Relaxed point defects in Cd5Se4S (P3m1)

Each is one defect in a periodic cell, named by the atoms that it adds and removes. Nearby atoms may have rearranged, and its site needn't be the most stable one. Unless it was free, the lattice is the bulk crystal's, which may come from another functional.

As in place of one Se atom (AsCd90S18Se71, atomic moments summing to 0.6 μB), relaxed in r2SCAN+rVV10:
180
Lattice="12.8433 0 0 6.4217 11.1226 0 0 0 34.9162" pbc="T T T"
S 4.278 2.468 0.698
S 8.561 2.468 0.699
S 12.841 2.468 0.699
S 6.419 6.177 0.699
S 10.7 6.176 0.699
S 14.982 6.176 0.699
S 8.559 9.884 0.699
S 12.841 9.884 0.699
S 17.123 9.884 0.699
Cd 4.258 2.456 3.232
Cd 8.542 2.456 3.234
Cd 12.822 2.456 3.234
Cd 6.4 6.166 3.234
Cd 10.68 6.164 3.234
Cd 14.963 6.164 3.233
Cd 8.54 9.872 3.234
Cd 12.822 9.873 3.233
Cd 17.104 9.873 3.233
Se 6.404 3.696 4.13
Se 10.686 3.696 4.136
Se 14.966 3.696 4.135
Se 8.545 7.404 4.136
Se 12.826 7.404 4.132
Se 17.106 7.405 4.136
Se 10.685 11.111 4.135
Se 14.967 11.111 4.136
Se 19.247 11.111 4.138
Cd 6.414 3.703 6.775
Cd 10.698 3.704 6.783
Cd 14.979 3.703 6.781
Cd 8.557 7.413 6.783
Cd 12.839 7.412 6.777
Cd 17.119 7.413 6.782
Cd 10.697 11.12 6.781
Cd 14.98 11.118 6.782
Cd 19.26 11.119 6.785
S 4.273 2.466 7.509
S 8.552 2.467 7.501
S 12.836 2.467 7.506
S 6.413 6.171 7.499
S 10.697 6.175 7.503
S 14.975 6.174 7.504
S 8.555 9.882 7.506
S 12.835 9.881 7.504
S 17.117 9.882 7.512
Cd 4.251 2.449 10.048
Cd 12.817 2.45 10.046
Cd 8.522 2.453 10.038
Cd 6.389 6.147 10.037
Cd 10.68 6.162 10.041
Cd 14.952 6.156 10.042
Cd 8.533 9.869 10.047
Cd 12.811 9.865 10.042
Cd 17.098 9.868 10.052
Se 10.672 3.689 10.939
Se 8.533 7.393 10.939
Se 17.101 7.392 10.946
Se 14.955 11.108 10.95
Se 6.392 3.687 10.973
Se 14.96 3.691 10.963
Se 12.822 7.4 10.962
Se 10.679 11.104 10.966
Se 19.243 11.108 10.96
Cd 0.029 0.026 13.608
Cd 4.28 0.001 13.612
Cd 8.542 0.025 13.591
Cd 6.409 3.704 13.62
Cd 10.693 3.707 13.579
Cd 14.981 3.715 13.608
Cd 4.292 7.391 13.587
Cd 8.55 7.412 13.578
Cd 12.85 7.424 13.608
Se 17.116 9.884 14.433
Se 4.263 2.465 14.525
Se 8.555 2.478 14.525
Se 12.826 2.491 14.508
Se 6.42 6.172 14.527
Se 10.698 6.181 14.485
Se 14.984 6.183 14.52
Se 8.562 9.867 14.508
Se 12.841 9.891 14.526
Cd 17.117 9.857 17.048
Cd 10.712 6.181 17.12
Cd 4.17 2.406 17.172
Cd 12.673 2.386 17.163
Cd 8.507 2.457 17.174
Cd 6.381 6.118 17.176
Cd 14.961 6.141 17.165
Cd 8.395 9.762 17.158
Cd 12.801 9.89 17.171
Se 14.872 3.659 18.049
Se 10.593 11.046 18.048
Se 6.33 3.641 18.063
Se 10.623 3.74 18.078
Se 8.547 7.319 18.08
Se 12.839 7.415 18.069
Se 17.107 7.416 18.064
Se 14.996 11.096 18.059
As 19.229 11.106 18.098
Cd 0.004 0.006 20.674
Cd 6.406 3.707 20.709
Cd 10.716 3.703 20.723
Cd 14.946 3.692 20.697
Cd 8.557 7.438 20.725
Cd 12.832 7.416 20.722
Cd 17.117 7.441 20.72
Cd 10.664 11.11 20.697
Cd 14.998 11.117 20.716
Se 4.255 2.464 21.596
Se 8.549 2.471 21.605
Se 6.407 6.177 21.607
Se 10.691 6.179 21.623
Se 14.978 6.171 21.597
Se 12.829 9.898 21.594
Se 12.829 2.463 21.667
Se 8.545 9.886 21.669
Se 17.125 9.893 21.652
Cd 4.239 2.448 24.239
Cd 8.525 2.452 24.25
Cd 14.949 6.157 24.243
Cd 12.807 9.869 24.24
Cd 12.807 2.46 24.308
Cd 6.386 6.157 24.252
Cd 10.673 6.162 24.264
Cd 8.534 9.861 24.31
Cd 17.09 9.867 24.299
Se 6.385 3.687 25.158
Se 10.66 3.696 25.18
Se 14.964 3.698 25.176
Se 8.53 7.384 25.181
Se 12.82 7.404 25.161
Se 17.093 7.389 25.171
Se 10.685 11.112 25.175
Se 14.944 11.11 25.17
Se 19.236 11.107 25.196
Cd 4.288 0.009 27.819
Cd 8.56 0.008 27.815
Cd 12.845 0.007 27.837
Cd 2.148 3.717 27.82
Cd 6.422 3.712 27.802
Cd 10.7 3.717 27.823
Cd 4.284 7.417 27.815
Cd 8.564 7.416 27.824
Cd 12.847 7.422 27.806
Se 4.282 2.476 28.722
Se 8.554 2.475 28.719
Se 12.842 2.481 28.721
Se 6.417 6.176 28.719
Se 10.706 6.185 28.721
Se 14.98 6.185 28.72
Se 8.566 9.887 28.721
Se 12.842 9.886 28.72
Se 17.116 9.886 28.719
Cd 4.259 2.455 31.364
Cd 8.537 2.455 31.361
Cd 12.82 2.456 31.362
Cd 6.397 6.16 31.361
Cd 10.681 6.163 31.363
Cd 14.96 6.163 31.361
Cd 8.54 9.869 31.362
Cd 12.82 9.868 31.361
Cd 17.099 9.869 31.36
Se 6.403 3.694 32.257
Se 10.682 3.694 32.253
Se 14.965 3.695 32.254
Se 8.542 7.4 32.253
Se 12.825 7.402 32.257
Se 17.105 7.401 32.254
Se 10.684 11.109 32.254
Se 14.964 11.109 32.254
Se 19.245 11.109 32.252
Cd 2.14 3.706 34.897
Cd 6.422 3.706 34.9
Cd 10.703 3.706 34.897
Cd 4.281 7.414 34.897
Cd 8.562 7.414 34.897
Cd 12.843 7.414 34.9
Cd 6.422 11.121 34.896
Cd 10.702 11.121 34.897
Cd 14.984 11.121 34.897

N in place of one S atom (Cd40NS7Se32, charge +1), relaxed in r2SCAN+rVV10:
80
Lattice="8.5622 0 0 4.2811 7.4151 0 0 0 34.9162" pbc="T T T"
Cd 4.364 0.035 0.099
Cd 6.787 3.621 0.139
Cd 10.459 3.576 0.113
Cd 8.692 0.361 0.151
S 4.313 2.523 0.662
N 8.605 2.496 0.735
S 6.442 6.181 0.678
S 10.778 6.162 0.66
Cd 8.444 2.419 2.914
Cd 4.188 2.385 3.169
Cd 6.296 6.096 3.202
Cd 10.637 6.097 3.169
Se 8.484 0.018 4.091
Se 6.381 3.624 4.099
Se 10.6 3.625 4.073
Se 8.5 7.34 4.112
Cd 0.027 0.038 6.746
Cd 2.15 3.722 6.738
Cd 4.314 0.026 6.763
Cd 6.454 3.731 6.756
S 4.283 2.487 7.491
S 8.567 2.483 7.518
S 6.425 6.19 7.491
S 10.718 6.179 7.488
Cd 4.215 2.421 10.03
Cd 6.358 6.129 10.028
Cd 10.646 6.125 10.027
Cd 8.499 2.42 10.054
Se 6.374 3.676 10.975
Se 10.662 3.675 10.978
Se 8.522 7.378 10.965
Se 12.802 7.376 10.979
Cd 0.047 0.04 13.617
Cd 4.328 0.041 13.605
Cd 2.19 3.75 13.618
Cd 6.468 3.75 13.613
Se 4.31 2.493 14.542
Se 8.589 2.496 14.542
Se 6.451 6.204 14.542
Se 10.728 6.205 14.544
Cd 4.234 2.42 17.173
Cd 8.515 2.419 17.174
Cd 6.375 6.126 17.174
Cd 10.656 6.127 17.176
Se 6.395 3.673 18.099
Se 10.677 3.673 18.098
Se 8.536 7.381 18.096
Se 12.818 7.38 18.098
Cd 0.087 0.07 20.728
Cd 4.369 0.068 20.724
Cd 2.228 3.775 20.729
Cd 6.51 3.774 20.729
Se 4.349 2.519 21.657
Se 8.63 2.522 21.661
Se 6.491 6.229 21.653
Se 10.77 6.23 21.656
Cd 4.25 2.425 24.288
Cd 8.532 2.43 24.295
Cd 6.397 6.14 24.284
Cd 10.666 6.14 24.288
Se 2.136 3.686 25.219
Se 6.411 3.687 25.217
Se 4.275 7.388 25.213
Se 8.553 7.393 25.238
Cd 0.1 0.033 27.845
Cd 6.503 3.774 27.849
Cd 4.373 0.052 27.88
Cd 2.251 3.773 27.85
Se 8.64 2.507 28.729
Se 4.359 2.514 28.804
Se 6.494 6.214 28.816
Se 10.784 6.219 28.805
Cd 8.548 2.414 31.351
Cd 4.267 2.42 31.453
Cd 6.376 6.112 31.474
Cd 10.697 6.128 31.456
Se 8.564 7.374 32.326
Se 0.004 0.006 32.391
Se 6.46 3.648 32.372
Se 2.134 3.664 32.351

N in place of one S atom (Cd40NS7Se32, charge -1), relaxed in r2SCAN+rVV10:
80
Lattice="8.5622 0 0 4.2811 7.4151 0 0 0 34.9162" pbc="T T T"
Cd 0.042 0.017 0.072
Cd 4.32 0.03 0.099
Cd 2.192 3.745 0.072
Cd 6.452 3.746 0.072
S 8.584 2.487 0.719
S 4.303 2.49 0.79
S 6.44 6.193 0.794
S 10.727 6.193 0.791
Cd 8.521 2.434 3.283
Cd 4.23 2.434 3.381
Cd 6.349 6.12 3.389
Cd 10.664 6.129 3.383
Se 8.525 0.003 4.243
Se 6.41 3.655 4.244
Se 10.653 3.666 4.246
Se 8.522 7.376 4.216
Cd 4.319 0.036 6.93
Cd 8.618 0.387 6.938
Cd 6.778 3.6 6.944
Cd 10.446 3.576 6.975
S 4.299 2.533 7.482
N 8.593 2.503 7.548
S 6.406 6.182 7.479
S 10.756 6.178 7.481
Cd 8.519 2.439 9.711
Cd 4.229 2.435 9.987
Cd 6.328 6.115 9.991
Cd 10.662 6.132 9.988
Se 8.517 0.039 10.913
Se 6.431 3.642 10.914
Se 10.641 3.663 10.924
Se 8.512 7.375 10.941
Cd 4.335 0.047 13.545
Cd 0.055 0.065 13.516
Cd 6.491 3.746 13.516
Cd 2.193 3.752 13.524
Se 4.32 2.509 14.498
Se 8.602 2.504 14.517
Se 6.447 6.204 14.491
Se 10.747 6.209 14.496
Cd 4.227 2.42 17.106
Cd 8.507 2.414 17.123
Cd 6.367 6.123 17.101
Cd 10.65 6.124 17.105
Se 6.386 3.673 18.066
Se 10.671 3.673 18.066
Se 8.528 7.38 18.057
Se 12.811 7.373 18.067
Cd 0.075 0.062 20.683
Cd 4.354 0.063 20.674
Cd 2.216 3.772 20.682
Cd 6.495 3.771 20.682
Se 4.336 2.516 21.617
Se 8.617 2.518 21.617
Se 6.478 6.225 21.618
Se 10.755 6.227 21.617
Cd 4.227 2.423 24.246
Cd 8.507 2.422 24.246
Cd 6.367 6.13 24.248
Cd 10.649 6.131 24.247
Se 6.386 3.674 25.175
Se 10.667 3.675 25.174
Se 8.527 7.383 25.172
Se 12.808 7.383 25.176
Cd 0.048 0.044 27.82
Cd 4.33 0.043 27.815
Cd 2.189 3.75 27.817
Cd 6.471 3.748 27.82
Se 4.311 2.497 28.733
Se 8.594 2.499 28.738
Se 6.452 6.206 28.732
Se 10.732 6.206 28.733
Cd 4.231 2.427 31.397
Cd 8.512 2.433 31.405
Cd 6.375 6.143 31.396
Cd 10.647 6.143 31.397
Se 6.385 3.686 32.301
Se 10.672 3.685 32.301
Se 8.527 7.39 32.323
Se 12.809 7.387 32.3

N in place of one S atom (Cd40NS7Se32, atomic moments summing to 0.7 μB), relaxed in r2SCAN+rVV10:
80
Lattice="8.5622 0 0 4.2811 7.4151 0 0 0 34.9162" pbc="T T T"
Cd 0.054 0.022 0.035
Cd 2.203 3.751 0.04
Cd 6.463 3.753 0.034
Cd 4.33 0.035 0.07
S 8.593 2.491 0.733
S 4.314 2.496 0.805
S 6.446 6.195 0.81
S 10.738 6.199 0.804
Cd 8.502 2.417 3.257
Cd 4.225 2.418 3.352
Cd 6.34 6.11 3.364
Cd 10.651 6.128 3.353
Se 8.52 7.373 4.234
Se 6.413 3.652 4.282
Se 10.654 3.665 4.253
Se 12.808 7.413 4.278
Cd 4.337 0.049 6.918
Cd 8.661 0.376 6.945
Cd 10.457 3.591 6.934
Cd 6.791 3.641 6.952
S 4.3 2.537 7.495
S 6.425 6.194 7.504
S 10.758 6.181 7.494
N 8.599 2.503 7.563
Cd 8.498 2.431 9.732
Cd 4.222 2.42 10
Cd 6.318 6.112 10.022
Cd 10.647 6.136 10.002
Se 8.506 0.035 10.918
Se 6.419 3.636 10.92
Se 10.628 3.656 10.905
Se 8.504 7.371 10.948
Cd 2.171 3.74 13.545
Cd 4.327 0.041 13.577
Cd 0.046 0.057 13.55
Cd 6.479 3.742 13.552
Se 4.306 2.507 14.487
Se 8.591 2.499 14.517
Se 6.442 6.201 14.488
Se 10.74 6.198 14.485
Cd 4.228 2.423 17.126
Cd 6.371 6.127 17.124
Cd 10.651 6.126 17.123
Cd 8.51 2.418 17.15
Se 8.53 7.382 18.048
Se 6.386 3.676 18.057
Se 10.672 3.675 18.058
Se 12.81 7.373 18.057
Cd 0.07 0.059 20.692
Cd 4.351 0.06 20.685
Cd 2.211 3.769 20.693
Cd 6.49 3.769 20.692
Se 4.333 2.515 21.605
Se 8.613 2.516 21.605
Se 6.475 6.224 21.607
Se 10.753 6.225 21.607
Cd 4.231 2.428 24.244
Cd 8.511 2.426 24.243
Cd 6.371 6.133 24.245
Cd 10.653 6.135 24.245
Se 6.39 3.677 25.169
Se 10.67 3.678 25.167
Se 8.53 7.387 25.166
Se 12.812 7.386 25.17
Cd 0.05 0.045 27.81
Cd 4.332 0.043 27.805
Cd 6.473 3.749 27.81
Cd 2.191 3.75 27.807
Se 4.313 2.498 28.732
Se 8.595 2.5 28.737
Se 6.454 6.207 28.731
Se 10.734 6.207 28.732
Cd 4.229 2.426 31.377
Cd 8.512 2.431 31.386
Cd 6.378 6.143 31.376
Cd 10.645 6.142 31.378
Se 6.385 3.685 32.298
Se 10.674 3.685 32.303
Se 8.529 7.392 32.327
Se 12.811 7.384 32.299
